Relaxed structures: Pnma ScAlO3(100) on Fm-3m PbS(110)

2 cells of ScAlO3(100) on 3 of PbS(110), with [010] along [1-1-2]; the film is strained by +4.5% and +1.4% in the plane and −1.6% along its normal. The learned potential PET-MAD placed the film on the substrate, for up to three pairs of terminations. DFT then relaxed up to 6 Å on each side of the interface, with the rest of the substrate held and the rest of the film rigid, and the same atoms of each slab alone.

The interface (28 Al, 84 O, 33 Pb, 33 S and 28 Sc atoms), relaxed in r2SCAN+rVV10:
206
Lattice="4.2033 5.9444 0 -8.4066 5.9444 0 0 0 53.76" pbc="T T F"
Pb 0.002 0.223 6.808
Pb -4.202 6.167 6.808
Pb 0.002 6.167 6.808
S -0.003 2.885 6.883
S -4.206 8.829 6.883
S -0.003 8.829 6.883
Pb -2.104 3.016 8.726
Pb 2.099 3.016 8.726
S -6.305 5.978 8.658
S -2.101 5.978 8.658
S 2.102 5.978 8.658
Pb -2.104 8.96 8.726
Pb -0.002 0.081 11.028
Pb -4.205 6.025 11.028
Pb -0.002 6.025 11.028
S 0.002 2.871 11.056
S -4.201 8.815 11.056
S 0.002 8.815 11.056
Pb -2.102 2.972 13.051
Pb 2.102 2.972 13.051
S -6.305 5.944 13.051
S -2.102 5.944 13.051
S 2.102 5.944 13.051
Pb -2.102 8.917 13.051
Pb 0 0 15.153
S -4.203 2.972 15.153
S 0 2.972 15.153
Pb -4.203 5.944 15.153
Pb 0 5.944 15.153
S -4.203 8.917 15.153
Pb -2.102 2.972 17.255
Pb 2.102 2.972 17.255
S -6.305 5.944 17.255
S -2.102 5.944 17.255
S 2.102 5.944 17.255
Pb -2.102 8.917 17.255
Pb 0 0 19.356
S -4.203 2.972 19.356
S 0 2.972 19.356
Pb -4.203 5.944 19.356
Pb 0 5.944 19.356
S -4.203 8.917 19.356
Pb -2.102 2.972 21.458
Pb 2.102 2.972 21.458
S -6.305 5.944 21.458
S -2.102 5.944 21.458
S 2.102 5.944 21.458
Pb -2.102 8.917 21.458
S 0.112 2.957 23.526
Pb 0.026 5.869 23.505
Pb -4.274 6.019 23.499
S -4.255 8.943 23.48
Pb -4.187 11.868 23.541
S -0.108 8.937 23.559
Pb -2.073 2.926 25.597
S -1.999 5.988 25.617
Pb -2.126 8.921 25.597
S -6.303 5.967 25.686
S 2.007 5.949 25.861
Pb -6.339 8.851 26.171
S -4.2 2.974 27.287
Pb -4.18 5.617 27.467
Pb -0.081 6.141 27.604
S -0.18 3.352 27.769
Pb 3.984 5.766 28.142
S -4.588 8.498 28.51
O 2.376 5.091 29.744
O -0.075 1.434 29.895
O -4.264 4.729 29.879
O -1.867 7.957 29.943
Sc 0.406 3.677 30.323
Sc -3.654 6.888 30.446
O -3.286 10.924 30.361
O 0.858 7.987 30.46
Al -4.92 9.844 30.679
Al -2.926 3.837 30.794
O -2.058 5.571 30.849
Al -0.655 6.963 30.839
Sc -1.679 9.778 30.825
Al -7.108 6.755 30.901
Sc 2.435 6.796 30.983
O -6.432 8.606 30.957
O -1.245 3.253 31.587
O 0.396 5.555 31.578
O -5.469 6.344 31.676
O -3.893 8.554 31.69
O -3.817 4.066 32.349
O 2.979 4.758 32.286
O 0.371 1.053 32.408
O -1.204 7.656 32.414
Sc -1.646 5.293 32.953
O 1.963 7.165 33.044
Sc -5.823 8.255 32.966
O -2.218 10.146 32.983
Al -4.901 5.333 33.25
Al 1.429 5.316 33.246
Al -0.681 2.343 33.275
Al -2.759 8.332 33.266
O 0.861 3.498 33.483
O -3.335 6.474 33.457
Sc 0.318 8.362 33.637
Sc -3.92 11.279 33.623
O -1.698 3.624 34.265
O -0.101 5.841 34.282
O -5.864 6.607 34.303
O -4.293 8.861 34.287
O -0.113 1.418 34.84
O -4.316 4.39 34.84
O 2.509 5.113 34.839
O -1.695 8.085 34.839
Sc 0.298 3.897 35.536
Sc -3.906 6.87 35.536
O 0.877 7.952 35.62
O -3.326 10.925 35.62
Al -2.779 3.844 35.852
Al -6.982 6.816 35.852
Al -0.677 6.817 35.852
Al -4.881 9.789 35.852
O -2.232 5.683 36.083
O -6.436 8.655 36.083
Sc 2.552 6.766 36.162
Sc -1.652 9.738 36.162
O -1.239 3.299 36.861
O 0.342 5.548 36.863
O -5.442 6.272 36.861
O -3.861 8.52 36.863
O 0.342 1.088 37.41
O -3.862 4.06 37.41
O 2.964 4.786 37.41
O -1.239 7.759 37.41
Sc -1.65 5.278 38.108
Sc -5.853 8.25 38.108
O 1.972 7.169 38.19
O -2.232 10.142 38.19
Al -0.676 2.359 38.42
Al -4.879 5.331 38.42
Al 1.426 5.33 38.42
Al -2.777 8.302 38.42
O 0.879 3.493 38.653
O -3.324 6.465 38.653
Sc 0.297 8.355 38.736
Sc -3.906 11.328 38.736
O -1.694 3.627 39.433
O -0.114 5.876 39.432
O -5.897 6.599 39.433
O -4.317 8.848 39.432
O -0.113 1.418 39.981
O -4.316 4.39 39.981
O 2.509 5.113 39.98
O -1.695 8.085 39.98
Sc 0.298 3.897 40.678
Sc -3.906 6.87 40.678
O 0.877 7.952 40.761
O -3.326 10.925 40.761
Al -2.779 3.844 40.993
Al -6.982 6.816 40.993
Al -0.677 6.817 40.993
Al -4.881 9.789 40.993
O -2.232 5.683 41.224
O -6.436 8.655 41.224
Sc 2.552 6.766 41.303
Sc -1.652 9.738 41.303
O -1.239 3.299 42.002
O 0.342 5.548 42.004
O -5.442 6.272 42.002
O -3.861 8.52 42.004
O 0.319 1.099 42.544
O -3.884 4.071 42.544
O 2.943 4.811 42.543
O -1.261 7.783 42.543
Sc -1.664 5.285 43.215
Sc -5.867 8.257 43.215
O 1.991 7.157 43.435
O -2.213 10.13 43.435
Al -0.649 2.385 43.58
Al 1.408 5.295 43.579
Al -4.853 5.357 43.58
Al -2.795 8.267 43.579
O 0.882 3.485 43.841
O -3.321 6.457 43.841
Sc 0.244 8.394 43.895
Sc -3.959 11.366 43.895
O -1.746 3.632 44.462
O -0.133 5.91 44.465
O -5.95 6.604 44.462
O -4.337 8.882 44.465
O -0.059 1.391 45.176
O -4.262 4.363 45.176
O 2.54 5.069 45.177
O -1.664 8.041 45.177
Sc 0.398 3.83 46.036
Al -2.595 3.873 46.025
Al -0.643 6.634 46.026
Al -6.798 6.845 46.025
Sc -3.805 6.802 46.036
O 0.702 8.07 45.991
Al -4.847 9.606 46.026
O -3.502 11.043 45.991
Sc 2.313 6.931 46.26
Sc -1.89 9.903 46.26
O -2.185 5.653 46.44
O -6.388 8.625 46.44
O -1.276 2.985 46.934
O 0.634 5.687 46.938
O -5.479 5.957 46.934
O -3.57 8.659 46.938

The strained slab of Pnma ScAlO3(100) alone (28 Al, 84 O and 28 Sc atoms), relaxed in r2SCAN+rVV10:
140
Lattice="4.2033 5.9444 0 -8.4066 5.9444 0 0 0 30.24" pbc="T T F"
O -0.075 1.75 6.617
O -4.282 4.72 6.62
O 2.209 4.985 6.624
O -1.994 7.953 6.622
O 0.819 7.997 7.108
O -3.384 10.969 7.107
Sc 0.534 3.742 7.286
Sc -3.67 6.714 7.286
Al -2.967 3.826 7.519
Al -7.169 6.798 7.519
Sc 2.455 6.851 7.501
Al -0.713 7.011 7.52
Sc -1.753 9.817 7.501
Al -4.916 9.985 7.52
O -2.055 5.57 7.551
O -6.258 8.544 7.551
O -1.303 3.334 8.369
O 0.3 5.603 8.373
O -5.506 6.309 8.371
O -3.9 8.577 8.371
O 0.377 1.095 9.077
O -3.821 4.07 9.081
O 2.975 4.753 9.086
O -1.228 7.73 9.083
Sc -1.611 5.258 9.645
Sc -5.813 8.233 9.645
O 1.958 7.189 9.698
O -2.245 10.162 9.698
Al -0.716 2.346 9.959
Al -4.919 5.319 9.959
Al 1.431 5.38 9.96
Al -2.771 8.353 9.96
O 0.851 3.514 10.098
O -3.352 6.487 10.098
Sc 0.304 8.361 10.331
Sc -3.9 11.333 10.331
O -1.682 3.633 10.997
O -0.103 5.861 11
O -5.885 6.606 10.997
O -4.305 8.834 11
O -0.122 1.431 11.54
O -4.326 4.403 11.54
O 2.499 5.126 11.539
O -1.704 8.099 11.539
Sc 0.288 3.911 12.236
Sc -3.916 6.883 12.236
O 0.867 7.966 12.32
O -3.336 10.938 12.32
Al -2.788 3.857 12.552
Al -6.992 6.83 12.552
Al -0.687 6.83 12.552
Al -4.89 9.803 12.552
O -2.242 5.696 12.783
O -6.445 8.668 12.783
Sc 2.542 6.779 12.862
Sc -1.661 9.752 12.862
O -1.248 3.313 13.561
O 0.332 5.561 13.563
O -5.452 6.285 13.561
O -3.871 8.533 13.563
O 0.332 1.101 14.11
O -3.871 4.074 14.11
O 2.954 4.8 14.11
O -1.249 7.772 14.11
Sc -1.66 5.292 14.808
Sc -5.863 8.264 14.808
O 1.962 7.183 14.89
O -2.241 10.155 14.89
Al -0.686 2.372 15.12
Al -4.889 5.344 15.12
Al 1.416 5.343 15.121
Al -2.787 8.315 15.121
O 0.87 3.506 15.353
O -3.334 6.479 15.353
Sc 0.288 8.369 15.436
Sc -3.916 11.341 15.436
O -1.703 3.64 16.133
O -0.123 5.889 16.132
O -5.907 6.612 16.133
O -4.327 8.861 16.132
O -0.122 1.431 16.681
O -4.326 4.403 16.681
O 2.499 5.126 16.68
O -1.704 8.099 16.68
Sc 0.288 3.911 17.377
Sc -3.916 6.883 17.377
O 0.867 7.966 17.461
O -3.336 10.938 17.461
Al -2.788 3.857 17.693
Al -6.992 6.83 17.693
Al -0.687 6.83 17.693
Al -4.89 9.803 17.693
O -2.242 5.696 17.924
O -6.445 8.668 17.924
Sc 2.542 6.779 18.003
Sc -1.661 9.752 18.003
O -1.248 3.313 18.702
O 0.332 5.561 18.704
O -5.452 6.285 18.702
O -3.871 8.533 18.704
O 0.31 1.112 19.244
O -3.894 4.084 19.244
O 2.933 4.824 19.243
O -1.27 7.796 19.243
Sc -1.674 5.298 19.915
Sc -5.877 8.27 19.915
O 1.981 7.171 20.135
O -2.222 10.143 20.135
Al -0.659 2.398 20.28
Al 1.399 5.308 20.279
Al -4.862 5.37 20.28
Al -2.805 8.28 20.279
O 0.872 3.498 20.541
O -3.331 6.47 20.541
Sc 0.235 8.407 20.595
Sc -3.969 11.38 20.595
O -1.756 3.645 21.162
O -0.143 5.923 21.165
O -5.96 6.617 21.162
O -4.346 8.895 21.165
O -0.068 1.405 21.876
O -4.272 4.377 21.876
O 2.53 5.082 21.877
O -1.673 8.054 21.877
Sc 0.389 3.843 22.736
Al -2.605 3.886 22.725
Al -0.653 6.647 22.726
Sc -3.815 6.815 22.736
Al -6.808 6.859 22.725
O 0.692 8.084 22.691
Al -4.856 9.619 22.726
O -3.511 11.056 22.691
Sc 2.304 6.944 22.96
Sc -1.9 9.917 22.96
O -2.194 5.666 23.14
O -6.398 8.638 23.14
O -1.285 2.998 23.634
O 0.624 5.7 23.638
O -5.489 5.971 23.634
O -3.579 8.672 23.638
